Relaxed structures from a DFT study of O on C's site next to P on C's site in SiC (P63mc); 4H polytype

They can include metastable forms, forms that only their symmetry keeps from distorting, and reference structures, such as a clean host or a free molecule. Many lattices were held, and may come from another functional. Learned potentials proposed many of the starting structures, and made any amorphous part.

A supercell with the defect (46 C, 1 O, 1 P and 48 Si atoms, charge +1), relaxed in r2SCAN:
96
Lattice="9.2337 5.3311 0 -9.2337 5.3311 0 0 5.3311 10.0772" pbc="T T T"
Si -4.603 2.694 0.003
Si -6.156 5.318 0.018
Si 3.102 5.332 0.004
Si -4.617 7.981 0.015
O -2.575 5.064 1.474
C -1.512 2.617 1.873
C 1.51 2.671 1.881
C -6.249 5.345 1.896
C 0.096 5.287 1.866
C 3.113 5.366 1.894
C 6.12 5.382 1.891
P -1.692 7.848 1.908
C -4.72 8.024 1.898
C 1.569 7.994 1.889
C 4.656 8.135 1.904
C -0.013 10.646 1.889
Si -1.396 4.364 2.443
Si 0.009 1.76 2.517
Si 1.601 4.428 2.519
Si 4.609 4.457 2.535
Si -6.236 7.114 2.518
Si 3.131 7.159 2.527
Si 6.141 7.166 2.523
Si 1.506 9.758 2.533
Si -4.703 4.62 2.641
Si 0.175 6.991 2.587
Si -1.583 9.931 2.588
Si -3.526 6.836 2.699
C -1.566 4.461 4.338
C 1.544 4.436 4.414
C -6.171 7.097 4.415
C 0.021 7.093 4.441
C 3.078 7.106 4.419
C 6.143 7.114 4.415
C -4.624 9.77 4.423
C -1.549 9.792 4.445
C 1.527 9.763 4.42
C -0.005 12.438 4.408
C -3.122 7.103 4.501
C 4.579 9.756 4.498
Si -0.002 5.321 5.031
Si 3.077 5.333 5.048
Si -7.699 7.993 5.038
Si -1.545 7.992 5.029
Si 7.683 8.005 5.007
Si -3.099 10.67 5.047
Si 0.007 10.664 5.041
Si -3.102 5.32 5.068
Si -4.653 8.004 5.073
Si 1.55 7.997 5.06
Si 4.602 7.982 5.066
Si 3.053 10.659 5.072
C 0.001 5.323 6.911
C -4.636 7.994 6.939
C -1.528 7.983 6.909
C 1.546 7.992 6.937
C 4.612 7.973 6.949
C -6.151 10.661 6.941
C -3.081 10.651 6.921
C 0.022 10.653 6.908
C 3.077 10.658 6.949
C 6.159 10.654 6.938
C -1.54 13.338 6.898
C 1.545 13.322 6.921
Si -1.533 6.208 7.549
Si -3.075 8.857 7.52
Si 0.004 8.879 7.545
Si 6.136 8.885 7.536
Si -1.518 11.537 7.476
Si 0.015 14.218 7.523
Si 1.541 6.216 7.558
Si -6.161 8.887 7.569
Si 3.079 8.88 7.572
Si -4.609 11.535 7.582
Si 1.547 11.551 7.558
Si 4.616 11.553 7.568
C -1.485 11.528 9.34
C -1.525 6.201 9.441
C -3.056 8.84 9.393
C 0.008 8.878 9.439
C 6.132 8.892 9.422
C 1.565 11.55 9.447
C 0.022 14.214 9.42
C 1.547 6.214 9.454
C -6.155 8.887 9.46
C 3.086 8.877 9.463
C -4.565 11.51 9.515
C 4.628 11.566 9.465
Si -1.542 13.309 9.829
Si -2.965 10.594 9.926
Si 0.046 10.654 10.042
Si -1.521 7.969 10.051
Si 1.542 7.992 10.07
Si 6.16 10.669 10.07
Si 1.552 13.317 10.071
Si 0.005 15.982 10.069

A supercell with the defect (46 C, 1 O, 1 P and 48 Si atoms, charge +1), relaxed in HSE06:
96
Lattice="9.2337 5.3311 0 -9.2337 5.3311 0 0 5.3311 10.0772" pbc="T T T"
Si -4.603 2.694 0.003
Si -6.156 5.318 0.018
Si 3.102 5.332 0.003
Si -4.616 7.981 0.015
O -2.575 5.065 1.474
C -1.512 2.616 1.873
C 1.509 2.671 1.881
C -6.25 5.345 1.896
C 0.097 5.287 1.866
C 3.114 5.368 1.894
C 6.119 5.383 1.891
P -1.695 7.846 1.908
C -4.72 8.023 1.899
C 1.569 7.995 1.888
C 4.657 8.138 1.904
C -0.014 10.646 1.889
Si -1.397 4.365 2.441
Si 0.008 1.76 2.517
Si 1.602 4.428 2.519
Si 4.608 4.456 2.535
Si -6.238 7.114 2.518
Si 3.132 7.16 2.527
Si 6.141 7.166 2.523
Si 1.505 9.758 2.533
Si -4.705 4.62 2.642
Si 0.177 6.99 2.588
Si -1.585 9.933 2.589
Si -3.531 6.832 2.701
C -1.567 4.461 4.338
C 1.544 4.436 4.413
C -6.169 7.096 4.414
C 0.022 7.093 4.441
C 3.078 7.106 4.419
C 6.143 7.114 4.415
C -4.624 9.77 4.424
C -1.549 9.792 4.446
C 1.528 9.763 4.42
C -0.005 12.438 4.408
C -3.122 7.102 4.501
C 4.579 9.755 4.498
Si -0.002 5.32 5.03
Si 3.077 5.333 5.048
Si -7.699 7.993 5.037
Si -1.545 7.992 5.027
Si 7.683 8.006 5.007
Si -3.099 10.67 5.047
Si 0.007 10.664 5.041
Si -3.102 5.32 5.07
Si -4.652 8.003 5.073
Si 1.551 7.996 5.06
Si 4.602 7.981 5.066
Si 3.053 10.659 5.072
C 0.001 5.323 6.911
C -4.636 7.994 6.94
C -1.528 7.983 6.908
C 1.546 7.992 6.937
C 4.611 7.973 6.949
C -6.151 10.661 6.942
C -3.081 10.651 6.922
C 0.022 10.653 6.908
C 3.077 10.658 6.949
C 6.159 10.654 6.94
C -1.54 13.338 6.9
C 1.545 13.322 6.92
Si -1.533 6.208 7.549
Si -3.075 8.857 7.52
Si 0.004 8.879 7.545
Si 6.136 8.885 7.536
Si -1.517 11.537 7.475
Si 0.016 14.218 7.523
Si 1.541 6.216 7.557
Si -6.161 8.887 7.569
Si 3.079 8.88 7.572
Si -4.609 11.535 7.583
Si 1.547 11.551 7.558
Si 4.616 11.553 7.568
C -1.484 11.528 9.339
C -1.525 6.201 9.441
C -3.056 8.839 9.393
C 0.008 8.879 9.439
C 6.132 8.892 9.423
C 1.566 11.55 9.447
C 0.023 14.215 9.42
C 1.547 6.214 9.454
C -6.155 8.887 9.46
C 3.086 8.877 9.463
C -4.565 11.51 9.516
C 4.628 11.566 9.466
Si -1.542 13.309 9.826
Si -2.964 10.594 9.927
Si 0.046 10.654 10.041
Si -1.521 7.969 10.051
Si 1.542 7.992 10.07
Si 6.16 10.669 10.07
Si 1.552 13.317 10.071
Si 0.006 15.982 10.068

A supercell with the defect (46 C, 1 O, 1 P and 48 Si atoms, charge +1), relaxed in PBEsol:
96
Lattice="9.2337 5.3311 0 -9.2337 5.3311 0 0 5.3311 10.0772" pbc="T T T"
Si -4.604 2.692 0.004
Si -6.157 5.318 0.016
Si 3.102 5.332 0.003
Si -4.616 7.982 0.014
O -2.603 5.076 1.495
C -1.516 2.617 1.873
C 1.51 2.672 1.88
C -6.248 5.343 1.893
C 0.092 5.288 1.865
C 3.114 5.368 1.894
C 6.118 5.384 1.89
P -1.699 7.847 1.911
C -4.717 8.023 1.896
C 1.571 7.995 1.887
C 4.655 8.136 1.903
C -0.012 10.647 1.888
Si 0.009 1.76 2.518
Si -1.397 4.364 2.451
Si 1.603 4.428 2.52
Si 4.61 4.455 2.534
Si -6.234 7.112 2.516
Si 3.133 7.16 2.526
Si 6.139 7.165 2.523
Si 1.506 9.757 2.532
Si -4.7 4.611 2.637
Si 0.178 6.992 2.588
Si -1.584 9.934 2.589
Si -3.53 6.821 2.696
C -1.566 4.461 4.341
C 1.544 4.436 4.413
C -6.167 7.095 4.411
C 0.022 7.094 4.443
C 3.078 7.105 4.418
C 6.144 7.113 4.415
C -4.624 9.769 4.422
C -1.548 9.793 4.448
C 1.529 9.763 4.418
C -0.004 12.438 4.408
C -3.118 7.102 4.499
C 4.581 9.753 4.496
Si -0.002 5.32 5.031
Si 3.077 5.332 5.047
Si -7.697 7.992 5.037
Si -1.543 7.992 5.025
Si 7.683 8.005 5.008
Si -3.099 10.669 5.047
Si 0.008 10.664 5.041
Si -3.102 5.32 5.07
Si -4.651 8.003 5.07
Si 1.552 7.997 5.06
Si 4.602 7.979 5.067
Si 3.055 10.658 5.07
C 0.002 5.323 6.912
C -4.636 7.994 6.938
C -1.527 7.983 6.908
C 1.546 7.992 6.937
C -6.151 10.661 6.941
C -3.082 10.651 6.924
C 0.023 10.653 6.909
C 3.078 10.658 6.948
C 6.16 10.655 6.94
C -1.54 13.339 6.901
C 1.546 13.321 6.919
C 4.612 7.972 6.95
Si -1.533 6.209 7.549
Si -3.075 8.857 7.519
Si 0.003 8.879 7.546
Si 6.136 8.885 7.537
Si -1.518 11.538 7.475
Si 0.016 14.218 7.523
Si 1.541 6.216 7.557
Si -6.161 8.887 7.568
Si 3.079 8.881 7.572
Si -4.61 11.535 7.584
Si 1.548 11.551 7.558
Si 4.616 11.553 7.567
C -1.485 11.528 9.343
C -1.525 6.201 9.442
C -3.057 8.839 9.395
C 0.007 8.879 9.44
C 6.131 8.894 9.423
C 1.566 11.55 9.447
C 0.025 14.216 9.42
C 1.547 6.215 9.453
C -6.154 8.887 9.459
C 3.086 8.878 9.463
C -4.568 11.512 9.515
C 4.628 11.566 9.465
Si -1.54 13.312 9.827
Si -2.971 10.598 9.922
Si 0.044 10.654 10.043
Si -1.521 7.971 10.053
Si 1.542 7.993 10.069
Si 6.161 10.669 10.07
Si 1.552 13.318 10.071
Si 0.007 15.983 10.069

A supercell with the defect (46 C, 1 O, 1 P and 48 Si atoms, charge +1), relaxed in RPBE:
96
Lattice="9.2337 5.3311 0 -9.2337 5.3311 0 0 5.3311 10.0772" pbc="T T T"
Si -4.605 2.692 0.005
Si -6.157 5.318 0.015
Si 3.102 5.332 0.003
Si -4.616 7.982 0.013
O -2.609 5.078 1.499
C -1.515 2.617 1.873
C 1.51 2.671 1.88
C -6.248 5.343 1.891
C 0.092 5.288 1.865
C 3.114 5.369 1.894
C 6.118 5.384 1.89
P -1.699 7.847 1.912
C -4.716 8.025 1.895
C 1.57 7.995 1.887
C 4.656 8.139 1.904
C -0.012 10.646 1.887
Si 0.009 1.759 2.518
Si -1.396 4.364 2.453
Si 1.603 4.428 2.52
Si 4.61 4.455 2.534
Si -6.232 7.111 2.516
Si 3.133 7.16 2.526
Si 6.139 7.165 2.523
Si 1.506 9.757 2.532
Si -4.699 4.618 2.639
Si 0.176 6.993 2.588
Si -1.584 9.933 2.588
Si -3.532 6.82 2.698
C -1.566 4.461 4.341
C 1.544 4.436 4.413
C -6.167 7.095 4.412
C 0.022 7.094 4.442
C 3.078 7.105 4.418
C 6.144 7.113 4.415
C -4.624 9.769 4.422
C -1.548 9.792 4.447
C 1.529 9.763 4.418
C -0.004 12.438 4.408
C -3.116 7.103 4.5
C 4.582 9.752 4.498
Si -0.002 5.32 5.031
Si 3.077 5.332 5.047
Si -7.697 7.992 5.037
Si -1.542 7.992 5.025
Si 7.683 8.005 5.008
Si -3.099 10.669 5.046
Si 0.008 10.664 5.041
Si -3.102 5.32 5.069
Si -4.65 8.003 5.07
Si 1.552 7.996 5.06
Si 4.602 7.979 5.067
Si 3.055 10.658 5.07
C 0.002 5.323 6.912
C -4.635 7.994 6.938
C -1.527 7.983 6.908
C 1.546 7.992 6.937
C -6.151 10.66 6.941
C -3.081 10.651 6.924
C 0.023 10.653 6.909
C 3.078 10.658 6.948
C 6.16 10.654 6.94
C -1.54 13.339 6.901
C 1.546 13.321 6.919
C 4.612 7.972 6.95
Si -1.533 6.209 7.549
Si -3.075 8.857 7.519
Si 0.004 8.879 7.546
Si 6.137 8.885 7.537
Si -1.518 11.538 7.476
Si 0.016 14.217 7.524
Si 1.541 6.216 7.557
Si -6.161 8.886 7.568
Si 3.079 8.881 7.572
Si -4.61 11.535 7.583
Si 1.548 11.55 7.558
Si 4.616 11.553 7.568
C -1.484 11.528 9.343
C -1.525 6.201 9.442
C -3.057 8.839 9.395
C 0.007 8.879 9.439
C 6.131 8.894 9.423
C 1.566 11.55 9.447
C 0.025 14.216 9.42
C 1.547 6.215 9.452
C -6.154 8.887 9.458
C 3.086 8.878 9.462
C -4.568 11.512 9.513
C 4.628 11.566 9.465
Si -1.54 13.312 9.829
Si -2.972 10.598 9.92
Si 0.044 10.653 10.042
Si -1.52 7.97 10.052
Si 1.543 7.992 10.069
Si 6.16 10.67 10.07
Si 1.552 13.318 10.071
Si 0.007 15.983 10.068
